Relaxed structures from a DFT study of interstitial B at the metastable form of the coincidence interface of RuAl(110) with O-terminated α-quartz SiO2(0001)

They can include metastable forms and reference structures, such as a clean host or a free molecule. Learned potentials proposed many of the starting structures, and made any amorphous part.

A periodic cell (Al64BRu64), relaxed in r2SCAN:
129
Lattice="11.9321 0 0 0 11.9321 0 0 0 11.9321" pbc="T T T"
Ru 0.01 2.983 0
Ru 5.967 2.999 -0.001
Ru 8.95 2.984 0
Ru 2.985 5.968 0.005
Ru 5.972 5.968 0.007
Ru 8.963 5.968 0.026
Ru 11.929 5.968 0.025
Ru 5.967 8.937 -0.001
Ru 0.011 8.953 -0.001
Ru 8.95 8.953 0
Al 1.53 1.474 1.461
Al 4.479 1.504 1.484
Al 7.429 1.474 1.46
Al 10.445 1.474 1.471
Al 10.446 4.447 1.496
Al 1.499 4.479 1.492
Al 4.479 4.489 1.504
Al 7.46 4.479 1.492
Al 4.478 7.448 1.505
Al 1.499 7.457 1.492
Al 7.461 7.457 1.492
Al 10.446 7.49 1.496
Al 4.479 10.433 1.484
Al 1.53 10.463 1.461
Al 7.429 10.462 1.46
Al 10.446 10.462 1.47
Ru 0.05 2.92 2.941
Ru 8.909 2.92 2.941
Ru 0.05 9.016 2.941
Ru 8.909 9.017 2.941
Ru 0.025 0.002 2.964
Ru 3.005 0.002 2.979
Ru 5.954 0.002 2.979
Ru 8.934 0.001 2.964
Ru 2.989 2.984 2.982
Ru 5.97 2.983 2.981
Ru 2.967 5.968 2.995
Ru 5.992 5.968 2.994
Ru 9.001 5.968 3.032
Ru 11.89 5.968 3.032
Ru 2.989 8.953 2.982
Ru 5.969 8.953 2.981
Al 10.445 1.412 4.477
Al 1.52 1.473 4.477
Al 4.48 1.5 4.477
Al 7.44 1.472 4.477
Al 10.446 3.998 4.477
Al 1.494 4.448 4.478
Al 7.465 4.448 4.477
Al 4.48 4.479 4.477
B 10.446 5.968 4.477
Al 1.494 7.488 4.478
Al 4.479 7.458 4.477
Al 7.465 7.488 4.477
Al 10.445 7.938 4.477
Al 4.479 10.436 4.477
Al 1.519 10.464 4.478
Al 7.439 10.463 4.477
Al 10.446 10.525 4.478
Ru 9.002 5.968 5.922
Ru 11.89 5.968 5.922
Ru 0.025 0.003 5.99
Ru 3.006 0.002 5.976
Ru 5.954 0.002 5.975
Ru 8.934 0.002 5.99
Ru 0.05 2.92 6.013
Ru 8.909 2.92 6.013
Ru 2.99 2.983 5.973
Ru 5.97 2.983 5.972
Ru 2.968 5.968 5.96
Ru 5.992 5.968 5.959
Ru 0.05 9.016 6.014
Ru 2.989 8.953 5.974
Ru 5.97 8.953 5.973
Ru 8.909 9.017 6.014
Al 4.481 4.489 7.45
Al 4.48 7.447 7.45
Al 1.53 1.474 7.494
Al 4.481 1.504 7.47
Al 7.429 1.474 7.494
Al 10.445 1.475 7.484
Al 10.445 4.447 7.459
Al 1.499 4.479 7.463
Al 7.46 4.479 7.462
Al 1.499 7.457 7.463
Al 7.461 7.457 7.463
Al 10.445 7.489 7.459
Al 4.48 10.433 7.47
Al 1.53 10.463 7.494
Al 7.429 10.463 7.494
Al 10.446 10.462 7.484
Ru 2.987 5.968 8.948
Ru 5.974 5.968 8.949
Ru 8.963 5.968 8.93
Ru 11.928 5.968 8.929
Ru 0.011 0.003 8.968
Ru 3.007 0.002 8.969
Ru 5.953 0.002 8.97
Ru 8.948 0.002 8.969
Ru 0.009 2.984 8.955
Ru 2.993 3 8.956
Ru 5.968 3 8.957
Ru 8.949 2.984 8.955
Ru 2.992 8.937 8.956
Ru 5.968 8.936 8.957
Ru 0.009 8.953 8.954
Ru 8.949 8.953 8.955
Al 1.507 1.502 10.443
Al 4.479 1.518 10.443
Al 7.453 1.501 10.444
Al 10.445 1.5 10.443
Al 1.486 4.491 10.443
Al 4.48 4.491 10.443
Al 7.473 4.491 10.444
Al 10.446 4.48 10.443
Al 1.486 7.445 10.442
Al 4.479 7.445 10.443
Al 7.473 7.445 10.444
Al 10.446 7.456 10.443
Al 1.506 10.435 10.442
Al 4.48 10.418 10.443
Al 7.453 10.435 10.444
Al 10.446 10.437 10.443
Ru 0.011 0.003 11.918
Ru 3.006 0.002 11.917
Ru 5.952 0.002 11.918
Ru 8.948 0.002 11.919
Ru 2.991 3 11.93
Ru 2.991 8.937 11.929

A periodic cell (Al66BO72Ru66Si30), relaxed in r2SCAN with the first 38 atoms held:
235
Lattice="0 8.4365 0 -14.9137 0 0 -0.3775 -0.368 24.6038" pbc="T T T"
Si -12.149 1.539 21.187
Si -7.109 1.477 21.15
Si -4.589 5.694 21.161
Si -9.642 5.775 21.164
Si -2.191 1.655 21.312
Si -14.53 5.957 21.252
O -5.841 2.028 22.003
O -3.254 6.054 22.018
O -13.243 0.809 22.143
O -10.845 1.827 22.109
O -10.687 4.999 22.146
O -5.65 5.104 22.238
O -13.221 6.101 22.187
O -8.434 6.204 22.179
O -8.008 0.705 22.294
O -0.905 1.721 22.322
O -3.345 1.263 22.426
O -0.666 5.483 22.448
Al -5.066 1.272 23.49
Al -14.29 1.354 23.508
Al -2.251 5.518 23.451
Ru -9.938 3.483 23.61
Ru -6.444 3.463 23.625
Al -11.145 5.762 23.739
Ru -9.379 7.643 23.668
Ru -12.75 7.711 23.694
Ru -3.587 7.673 23.72
Al -10.987 1.09 23.755
Al -8.199 1.656 23.828
Ru -0.695 3.489 23.822
Al -8.128 5.328 23.751
Al -14.022 5.457 23.793
Ru -6.732 7.784 23.785
Al -2.129 1.328 23.922
Ru -3.637 3.45 23.909
Al -5.231 5.747 23.873
Ru -0.716 7.587 23.914
Ru -12.616 3.34 23.998
Ru -6.238 1.716 1.109
Ru -12.245 1.819 1.059
Ru -3.235 5.911 1.118
Ru -9.241 5.96 1.142
Ru -9.258 1.73 1.187
Ru -0.241 1.705 1.206
Ru -3.331 1.762 1.193
Al -7.759 3.845 1.168
Ru -12.215 5.929 1.181
Ru -6.295 5.968 1.185
Ru -0.341 6.011 1.151
Al -10.739 8.054 1.162
Al -4.749 8.056 1.207
Al -1.738 3.82 1.299
Al -13.816 3.897 1.328
Al -10.634 3.877 1.315
Al -4.84 3.867 1.257
Al -13.649 8.065 1.266
Al -7.779 8.068 1.262
Al -1.852 8.108 1.286
Al -13.685 1.732 3.326
Al -10.762 1.746 3.303
Al -7.729 1.718 3.293
Al -4.802 1.743 3.309
Al -1.783 1.727 3.306
Ru -12.229 3.85 3.338
Ru -9.216 3.827 3.34
Ru -3.276 3.833 3.325
Ru -6.289 3.853 3.307
Al -10.723 5.946 3.297
Al -4.739 5.946 3.267
Al -13.726 5.96 3.307
Al -7.785 5.971 3.301
Al -1.794 5.959 3.317
Ru -12.206 8.059 3.315
Ru -9.267 8.076 3.313
Ru -6.253 8.054 3.315
Ru -3.293 8.067 3.32
Ru -0.282 8.064 3.329
Ru -0.302 3.841 3.381
Ru -12.229 1.721 5.449
Ru -9.248 1.748 5.434
Ru -6.252 1.74 5.434
Ru -3.281 1.732 5.412
Ru -0.282 1.737 5.429
Al -10.776 3.836 5.429
Al -7.736 3.842 5.435
Al -4.756 3.844 5.391
Ru -9.264 5.936 5.418
Ru -6.244 5.95 5.38
Ru -0.296 5.947 5.426
Ru -12.227 5.953 5.427
Ru -3.27 5.96 5.415
Al -10.738 8.061 5.439
Al -7.766 8.062 5.413
Al -4.756 8.066 5.423
Al -1.775 8.065 5.417
Al -13.69 3.841 5.469
Al -1.798 3.843 5.468
Al -13.71 8.056 5.452
Al -7.743 5.967 7.41
Al -10.765 1.728 7.549
Al -7.722 1.717 7.52
Al -1.794 1.755 7.483
Ru -9.239 3.828 7.537
Ru -6.238 3.824 7.544
Ru -3.314 3.854 7.543
Al -10.75 5.944 7.527
Al -13.736 5.954 7.514
Al -4.761 5.962 7.475
Ru -6.221 8.072 7.498
Ru -3.238 8.066 7.526
Al -13.725 1.723 7.572
Al -4.732 1.735 7.583
Ru -12.223 3.835 7.627
Ru -0.265 3.837 7.554
Al -1.768 5.947 7.554
Ru -12.221 8.049 7.584
Ru -9.272 8.059 7.553
Ru -0.317 8.058 7.55
Al -7.726 8.115 9.448
Al -1.777 3.968 9.488
Al -13.743 8.059 9.549
Ru -7.771 3.907 9.582
Ru -6.291 5.919 9.565
Al -4.64 8.22 9.552
Ru -9.277 1.693 9.685
Al -13.764 3.781 9.715
Al -10.606 3.806 9.651
Al -4.788 3.793 9.67
Ru -12.282 5.899 9.739
Ru -9.195 5.958 9.668
Ru -3.398 5.967 9.736
Al -10.818 8.031 9.727
Al -1.788 7.988 9.657
Ru -6.255 1.743 9.801
Ru -0.413 1.737 9.772
Ru -3.107 1.809 9.807
Ru -0.235 5.948 9.831
Ru -12.253 1.705 9.855
B -4.908 6.477 10.948
Ru -6.315 7.886 11.468
Ru -10.647 5.78 11.606
Ru -9.067 7.921 11.58
Al -7.77 2.536 11.652
Ru -11.924 3.773 11.742
Al -1.963 5.745 11.739
Al -13.95 1.235 11.83
Al -4.673 1.672 11.809
Ru -10.664 1.755 11.777
Al -1.343 2.71 11.832
Al -7.576 5.791 11.949
Al -13.512 6.348 12.054
O -2.174 4.099 12.718
O -7.429 4.219 12.769
O -14.402 8.116 12.781
O -4.995 0.272 12.927
O -13.491 4.71 12.925
O -10.251 0.229 13.046
O -4.496 2.887 13.04
O -12.019 6.755 13.042
O -8.838 2.318 13.107
O -14.794 2.459 13.057
O -1.751 6.769 13.114
O -6.731 6.763 13.321
Si -3.405 3.731 13.806
Si -0.749 7.766 13.827
Si -13.984 3.584 13.978
Si -8.332 3.578 13.984
Si -11.19 7.749 14
Si -5.886 7.936 14.071
O -1.592 0.604 14.39
O -4.082 5.038 14.448
O -9.465 4.58 14.548
O -6.909 0.559 14.721
O -12.211 0.284 14.789
O -12.805 2.829 14.818
O -2.666 2.911 14.989
O -14.91 4.393 15.02
O -10.227 7.014 15.075
O -14.943 7.068 15.102
O -7.404 3.114 15.217
O -4.937 7.363 15.237
Si -2.039 1.574 15.614
Si -12.228 1.596 15.722
Si -9.589 5.692 15.734
Si -4.426 5.923 15.75
Si -7.025 1.681 15.865
Si -14.584 5.722 15.894
O -10.735 1.88 16.288
O -13.022 5.792 16.292
O -8.122 5.95 16.358
O -0.721 1.956 16.458
O -3.116 0.939 16.641
O -5.614 1.851 16.615
O -3.061 6.137 16.579
O -5.574 5.261 16.692
O -8.204 1.225 16.86
O -10.566 5.174 16.916
O -13.181 1.29 16.989
O -0.538 5.6 17.236
Si -7.001 5.477 17.438
Si -4.44 1.231 17.524
Si -9.682 1.445 17.456
Si -12.028 5.484 17.532
Si -14.647 1.474 17.63
Si -2.062 5.657 17.739
O -10.092 0.04 18.143
O -4.904 -0.162 18.182
O -7.447 4.097 18.169
O -2.472 4.187 18.24
O -15.187 0.087 18.26
O -12.556 4.184 18.326
O -9.621 2.627 18.554
O -6.888 6.633 18.566
O -11.998 6.737 18.552
O -4.166 2.278 18.728
O -14.59 2.581 18.805
O -2.098 6.712 18.962
Si -8.516 3.564 19.274
Si -5.935 7.712 19.291
Si -11.043 7.825 19.278
Si -3.409 3.536 19.371
Si -13.562 3.639 19.464
Si -1.121 7.884 19.475
O -6.798 0.479 19.92
O -11.917 0.584 19.907
O -4.423 4.642 19.94
O -9.242 4.837 19.924
O -14.426 4.843 20.102
O -2.062 0.552 20.166
O -7.821 2.75 20.469
O -10.224 7.124 20.476
O -5.115 7.064 20.506
O -12.73 2.947 20.649
O -2.492 3.07 20.626
O -15.013 7.335 20.594

A periodic cell (Al66O72Ru66Si30), relaxed in r2SCAN with the first 38 atoms held:
234
Lattice="0 8.4365 0 -14.9137 0 0 -0.3775 -0.368 24.6038" pbc="T T T"
Si -12.149 1.539 21.187
Si -7.109 1.477 21.15
Si -4.589 5.694 21.161
Si -9.642 5.775 21.164
Si -2.191 1.655 21.312
Si -14.53 5.957 21.252
O -5.841 2.028 22.003
O -3.254 6.054 22.018
O -13.243 0.809 22.143
O -10.845 1.827 22.109
O -10.687 4.999 22.146
O -5.65 5.104 22.238
O -13.221 6.101 22.187
O -8.434 6.204 22.179
O -8.008 0.705 22.294
O -0.905 1.721 22.322
O -3.345 1.263 22.426
O -0.666 5.483 22.448
Al -5.066 1.272 23.49
Al -14.29 1.354 23.508
Al -2.251 5.518 23.451
Ru -9.938 3.483 23.61
Ru -6.444 3.463 23.625
Al -11.145 5.762 23.739
Ru -9.379 7.643 23.668
Ru -12.75 7.711 23.694
Ru -3.587 7.673 23.72
Al -10.987 1.09 23.755
Al -8.199 1.656 23.828
Ru -0.695 3.489 23.822
Al -8.128 5.328 23.751
Al -14.022 5.457 23.793
Ru -6.732 7.784 23.785
Al -2.129 1.328 23.922
Ru -3.637 3.45 23.909
Al -5.231 5.747 23.873
Ru -0.716 7.587 23.914
Ru -12.616 3.34 23.998
Ru -6.235 1.719 1.111
Ru -12.243 1.822 1.06
Ru -3.234 5.914 1.12
Ru -9.239 5.963 1.143
Ru -9.256 1.733 1.189
Ru -0.24 1.708 1.208
Ru -3.33 1.764 1.196
Al -7.756 3.847 1.169
Ru -12.212 5.932 1.184
Ru -6.294 5.971 1.186
Ru -0.338 6.013 1.153
Al -10.736 8.056 1.163
Al -4.746 8.059 1.207
Al -1.736 3.823 1.301
Al -13.811 3.9 1.331
Al -10.632 3.881 1.317
Al -4.838 3.87 1.259
Al -13.65 8.067 1.264
Al -7.774 8.072 1.263
Al -1.851 8.11 1.289
Al -13.679 1.74 3.326
Al -7.721 1.723 3.299
Al -4.797 1.749 3.319
Al -1.783 1.733 3.31
Al -10.758 1.751 3.303
Ru -9.21 3.835 3.344
Ru -3.274 3.841 3.327
Ru -12.219 3.86 3.345
Ru -6.287 3.858 3.311
Al -4.738 5.949 3.271
Al -13.724 5.966 3.313
Al -10.712 5.954 3.308
Al -7.782 5.979 3.302
Al -1.785 5.964 3.317
Ru -12.205 8.065 3.309
Ru -9.26 8.084 3.312
Ru -6.244 8.06 3.319
Ru -3.292 8.071 3.328
Ru -0.278 8.071 3.331
Ru -0.296 3.846 3.382
Ru -12.222 1.738 5.448
Ru -3.276 1.737 5.425
Ru -0.276 1.744 5.429
Ru -9.245 1.759 5.431
Al -7.73 3.849 5.447
Al -10.753 3.852 5.449
Al -4.751 3.851 5.394
Ru -12.22 5.961 5.43
Ru -9.242 5.952 5.435
Ru -6.245 5.955 5.385
Ru -3.258 5.964 5.416
Ru -0.294 5.956 5.436
Al -10.743 8.071 5.418
Al -7.749 8.077 5.414
Al -4.756 8.074 5.434
Al -1.77 8.074 5.421
Ru -6.244 1.749 5.451
Al -1.792 3.847 5.469
Al -13.685 3.853 5.47
Al -13.705 8.065 5.451
Al -4.757 5.976 7.44
Al -7.727 1.742 7.517
Al -10.752 1.76 7.547
Al -1.785 1.763 7.493
Ru -3.309 3.85 7.54
Al -13.723 5.967 7.523
Al -10.738 5.953 7.528
Al -7.691 5.983 7.461
Ru -9.285 8.073 7.512
Ru -6.217 8.076 7.528
Ru -3.228 8.073 7.533
Al -13.719 1.735 7.567
Al -4.73 1.738 7.593
Ru -12.218 3.849 7.628
Ru -6.22 3.837 7.559
Ru -0.258 3.848 7.554
Ru -9.194 3.859 7.573
Al -1.776 5.952 7.584
Ru -12.213 8.069 7.575
Ru -0.314 8.065 7.552
Al -7.82 8.196 9.394
Al -1.776 3.972 9.485
Al -13.727 8.07 9.545
Ru -7.675 4.051 9.632
Al -4.614 8.227 9.575
Ru -9.27 1.768 9.677
Al -13.753 3.806 9.72
Al -4.79 3.768 9.69
Al -10.595 3.856 9.653
Ru -12.242 5.924 9.735
Ru -9.183 6.001 9.664
Ru -3.417 5.954 9.663
Ru -6.101 6.067 9.726
Al -1.781 7.988 9.671
Al -10.8 8.075 9.703
Ru -12.252 1.733 9.85
Ru -6.281 1.738 9.789
Ru -0.389 1.745 9.765
Ru -3.114 1.8 9.818
Ru -0.217 5.957 9.832
Ru -6.494 7.815 11.367
Al -7.783 2.58 11.636
Ru -10.623 5.833 11.643
Ru -9.1 8 11.585
Al -1.893 5.724 11.702
Al -13.952 1.239 11.831
Al -4.701 1.636 11.787
Ru -10.698 1.784 11.776
Al -1.351 2.691 11.816
Ru -11.906 3.82 11.751
Al -7.721 5.718 11.951
Al -13.537 6.335 12.026
O -2.199 4.082 12.691
O -5.103 0.149 12.764
O -7.423 4.199 12.82
O -14.427 8.124 12.77
O -13.479 4.705 12.93
O -12.051 6.778 13.018
O -10.31 0.273 13.057
O -8.851 2.31 13.091
O -14.799 2.459 13.054
O -4.46 2.751 13.096
O -1.781 6.766 13.083
O -6.835 6.765 13.245
Si -3.4 3.688 13.802
Si -0.776 7.762 13.803
Si -8.356 3.547 14.003
Si -13.982 3.575 13.977
Si -11.225 7.756 13.995
Si -5.937 7.893 13.998
O -1.62 0.597 14.374
O -4.119 4.983 14.424
O -9.488 4.558 14.557
O -6.892 0.56 14.675
O -12.247 0.26 14.819
O -12.808 2.817 14.822
O -2.624 2.931 15.003
O -14.911 4.386 15.014
O -10.244 7.003 15.044
O -14.973 7.058 15.076
O -4.961 7.321 15.139
O -7.443 3.081 15.244
Si -2.032 1.569 15.609
Si -12.231 1.588 15.731
Si -9.613 5.689 15.726
Si -4.45 5.899 15.707
Si -7.029 1.645 15.855
Si -14.603 5.723 15.881
O -10.725 1.86 16.272
O -13.045 5.808 16.294
O -0.704 1.926 16.447
O -8.145 5.952 16.351
O -3.091 6.131 16.544
O -3.119 0.939 16.631
O -5.621 1.831 16.605
O -5.601 5.268 16.664
O -8.202 1.156 16.843
O -10.59 5.184 16.912
O -13.165 1.304 17.017
O -0.568 5.604 17.216
Si -9.675 1.419 17.442
Si -7.019 5.483 17.427
Si -4.441 1.226 17.518
Si -12.051 5.489 17.531
Si -14.642 1.467 17.638
Si -2.092 5.665 17.714
O -10.103 0.025 18.138
O -4.904 -0.169 18.173
O -7.45 4.105 18.166
O -2.495 4.196 18.227
O -15.183 0.08 18.263
O -12.575 4.182 18.317
O -9.6 2.612 18.53
O -6.896 6.64 18.553
O -12.015 6.734 18.561
O -4.171 2.276 18.72
O -14.607 2.58 18.809
O -2.121 6.725 18.934
Si -8.516 3.56 19.269
Si -5.937 7.711 19.285
Si -11.052 7.819 19.279
Si -3.415 3.535 19.366
Si -13.572 3.635 19.463
Si -1.133 7.879 19.469
O -6.795 0.478 19.919
O -11.917 0.582 19.909
O -4.428 4.636 19.944
O -9.251 4.827 19.924
O -14.429 4.841 20.105
O -2.067 0.549 20.167
O -7.819 2.749 20.464
O -10.226 7.121 20.473
O -5.117 7.059 20.497
O -12.73 2.944 20.642
O -2.49 3.065 20.615
O -15.028 7.326 20.588

A periodic cell (Al66BO72Ru66Si30), relaxed in r2SCAN with the first 38 atoms held:
235
Lattice="0 8.4365 0 -14.9137 0 0 -0.3775 -0.368 24.6038" pbc="T T T"
Si -12.149 1.539 21.187
Si -7.109 1.477 21.15
Si -4.589 5.694 21.161
Si -9.642 5.775 21.164
Si -2.191 1.655 21.312
Si -14.53 5.957 21.252
O -5.841 2.028 22.003
O -3.254 6.054 22.018
O -13.243 0.809 22.143
O -10.845 1.827 22.109
O -10.687 4.999 22.146
O -5.65 5.104 22.238
O -13.221 6.101 22.187
O -8.434 6.204 22.179
O -8.008 0.705 22.294
O -0.905 1.721 22.322
O -3.345 1.263 22.426
O -0.666 5.483 22.448
Al -5.066 1.272 23.49
Al -14.29 1.354 23.508
Al -2.251 5.518 23.451
Ru -9.938 3.483 23.61
Ru -6.444 3.463 23.625
Al -11.145 5.762 23.739
Ru -9.379 7.643 23.668
Ru -12.75 7.711 23.694
Ru -3.587 7.673 23.72
Al -10.987 1.09 23.755
Al -8.199 1.656 23.828
Ru -0.695 3.489 23.822
Al -8.128 5.328 23.751
Al -14.022 5.457 23.793
Ru -6.732 7.784 23.785
Al -2.129 1.328 23.922
Ru -3.637 3.45 23.909
Al -5.231 5.747 23.873
Ru -0.716 7.587 23.914
Ru -12.616 3.34 23.998
Ru -6.236 1.717 1.111
Ru -12.243 1.818 1.058
Ru -3.236 5.909 1.118
Ru -9.238 5.96 1.143
Ru -0.341 6.009 1.149
Ru -9.255 1.729 1.188
Ru -0.241 1.704 1.206
Ru -3.333 1.76 1.194
Al -7.757 3.844 1.171
Ru -12.212 5.927 1.179
Ru -6.295 5.966 1.186
Al -10.735 8.053 1.16
Al -4.749 8.055 1.208
Al -1.739 3.818 1.301
Al -13.814 3.895 1.327
Al -10.628 3.875 1.316
Al -4.84 3.867 1.261
Al -13.65 8.063 1.263
Al -7.774 8.068 1.263
Al -1.854 8.107 1.284
Al -13.685 1.73 3.323
Al -10.753 1.743 3.302
Al -7.723 1.716 3.3
Al -4.803 1.742 3.318
Al -1.787 1.726 3.309
Ru -12.222 3.847 3.336
Ru -9.208 3.828 3.346
Ru -3.279 3.831 3.329
Ru -6.29 3.854 3.316
Al -10.715 5.945 3.299
Al -4.741 5.944 3.272
Al -13.72 5.958 3.298
Al -7.779 5.972 3.307
Al -1.797 5.956 3.311
Ru -12.204 8.058 3.305
Ru -9.261 8.073 3.311
Ru -6.249 8.055 3.32
Ru -3.291 8.067 3.321
Ru -0.285 8.061 3.325
Ru -0.299 3.838 3.378
Ru -12.222 1.719 5.438
Ru -9.243 1.747 5.441
Ru -3.283 1.732 5.424
Ru -0.287 1.732 5.426
Al -10.763 3.833 5.436
Al -4.761 3.845 5.41
Ru -12.221 5.948 5.418
Ru -9.253 5.929 5.431
Ru -6.242 5.949 5.392
Ru -0.29 5.941 5.405
Ru -3.266 5.954 5.411
Al -13.712 8.053 5.432
Al -10.737 8.057 5.418
Al -7.755 8.063 5.412
Al -4.747 8.062 5.422
Al -1.78 8.063 5.421
Ru -6.246 1.745 5.453
Al -13.68 3.835 5.461
Al -7.731 3.841 5.461
Al -1.799 3.835 5.464
Al -7.727 5.964 7.447
Al -13.719 1.718 7.543
Al -10.765 1.726 7.547
Al -7.716 1.721 7.523
Al -1.795 1.739 7.507
Ru -3.304 3.845 7.548
Ru -0.257 3.829 7.534
Al -13.735 5.945 7.497
Al -10.743 5.938 7.529
Al -1.738 5.938 7.516
Al -4.743 5.96 7.483
Ru -9.282 8.048 7.521
Ru -6.198 8.058 7.507
Ru -3.24 8.054 7.544
Ru -0.309 8.052 7.536
Al -4.738 1.733 7.607
Ru -12.21 3.839 7.621
Ru -9.231 3.828 7.578
Ru -6.238 3.855 7.595
Ru -12.23 8.038 7.552
Al -7.754 8.059 9.362
Al -1.743 3.911 9.477
Al -13.738 8.05 9.541
Ru -7.79 3.882 9.638
Al -4.671 8.126 9.613
Ru -9.275 1.683 9.675
Al -13.768 3.784 9.694
Al -10.604 3.798 9.699
Al -4.774 3.798 9.684
Ru -12.281 5.891 9.729
Ru -9.167 5.95 9.728
Ru -3.265 5.949 9.687
Ru -6.202 6.002 9.704
Al -10.857 8.031 9.66
Al -1.759 8.021 9.659
Ru -12.265 1.711 9.794
Ru -6.266 1.725 9.8
Ru -0.358 1.723 9.751
Ru -3.155 1.77 9.829
Ru -0.221 5.943 9.831
B -4.692 5.92 10.943
Ru -6.917 -0.078 11.561
Ru -10.7 5.817 11.591
Ru -9.194 8.014 11.596
Al -7.855 2.444 11.717
Ru -12.068 3.721 11.705
Al -4.618 1.617 11.837
Ru -10.771 1.733 11.787
Al -1.414 2.618 11.808
Al -1.922 5.701 11.759
Al -13.905 1.282 11.854
Al -7.242 5.712 11.925
Al -13.513 6.354 12.079
O -2.197 4.06 12.697
O -4.997 0.146 12.788
O -7.397 4.17 12.789
O -14.396 8.123 12.775
O -13.536 4.716 12.938
O -10.326 0.265 13.11
O -14.844 2.447 13.066
O -9.009 2.422 13.125
O -4.495 2.806 13.097
O -12.037 6.731 13.105
O -1.728 6.746 13.118
O -6.771 6.785 13.288
Si -3.405 3.7 13.813
Si -0.74 7.765 13.826
Si -14.028 3.575 13.978
Si -8.38 3.624 13.99
Si -5.863 7.929 13.998
Si -11.246 7.76 14.057
O -1.607 0.589 14.387
O -4.097 5.009 14.435
O -9.458 4.695 14.525
O -6.836 0.596 14.669
O -12.289 0.28 14.831
O -12.847 2.833 14.834
O -2.64 2.919 15.001
O -14.941 4.395 15.027
O -14.935 7.073 15.104
O -10.256 7.077 15.141
O -7.479 3.111 15.227
O -4.925 7.349 15.174
Si -2.043 1.564 15.614
Si -12.258 1.61 15.74
Si -4.432 5.92 15.726
Si -7.036 1.679 15.838
Si -9.597 5.746 15.759
Si -14.593 5.722 15.895
O -10.748 1.876 16.275
O -13.03 5.781 16.295
O -8.132 5.987 16.389
O -0.726 1.931 16.464
O -3.143 0.942 16.625
O -5.644 1.876 16.623
O -3.069 6.131 16.561
O -5.587 5.28 16.675
O -8.218 1.168 16.807
O -10.571 5.176 16.921
O -13.179 1.32 17.034
O -0.547 5.613 17.239
Si -9.682 1.428 17.428
Si -7.002 5.488 17.445
Si -4.462 1.242 17.515
Si -12.036 5.478 17.535
Si -14.657 1.474 17.65
Si -2.075 5.661 17.731
O -10.102 0.035 18.135
O -4.92 -0.156 18.168
O -7.442 4.103 18.168
O -2.481 4.191 18.235
O -15.189 0.083 18.272
O -12.563 4.176 18.328
O -9.595 2.614 18.524
O -6.88 6.625 18.588
O -12.007 6.732 18.556
O -4.17 2.28 18.724
O -14.617 2.587 18.822
O -2.117 6.717 18.954
Si -8.513 3.561 19.266
Si -5.929 7.715 19.295
Si -11.047 7.822 19.275
Si -3.413 3.536 19.369
Si -13.571 3.636 19.466
Si -1.133 7.879 19.478
O -6.795 0.478 19.924
O -11.916 0.582 19.91
O -4.426 4.641 19.942
O -9.249 4.826 19.926
O -14.426 4.846 20.102
O -2.072 0.549 20.169
O -7.822 2.748 20.466
O -10.222 7.121 20.47
O -5.099 7.071 20.505
O -12.735 2.945 20.649
O -2.493 3.068 20.622
O -15.027 7.331 20.599
